Relaxed crystal structures

As2Te (P-3m1), relaxed in r2SCAN+D4:
{"group": "P-3m1", "cell": {"a": 3.918, "c": 16.985}, "sites": [["As", "2c", 0, 0, 0.3647], ["As", "2d", "1/3", "2/3", 0.1119], ["As", "2d", "1/3", "2/3", 0.4372], ["Te", "1a", 0, 0, 0], ["Te", "2d", "1/3", "2/3", 0.7921]]}

As8Te3 (R-3m), relaxed in r2SCAN+D4:
{"group": "R-3m", "cell": {"a": 3.882, "c": 62.15}, "sites": [["As", "6c", 0, 0, 0.1018], ["As", "6c", 0, 0, 0.1765], ["As", "6c", 0, 0, 0.3641], ["As", "6c", 0, 0, 0.4552], ["Te", "3a", 0, 0, 0], ["Te", "6c", 0, 0, 0.2761]]}
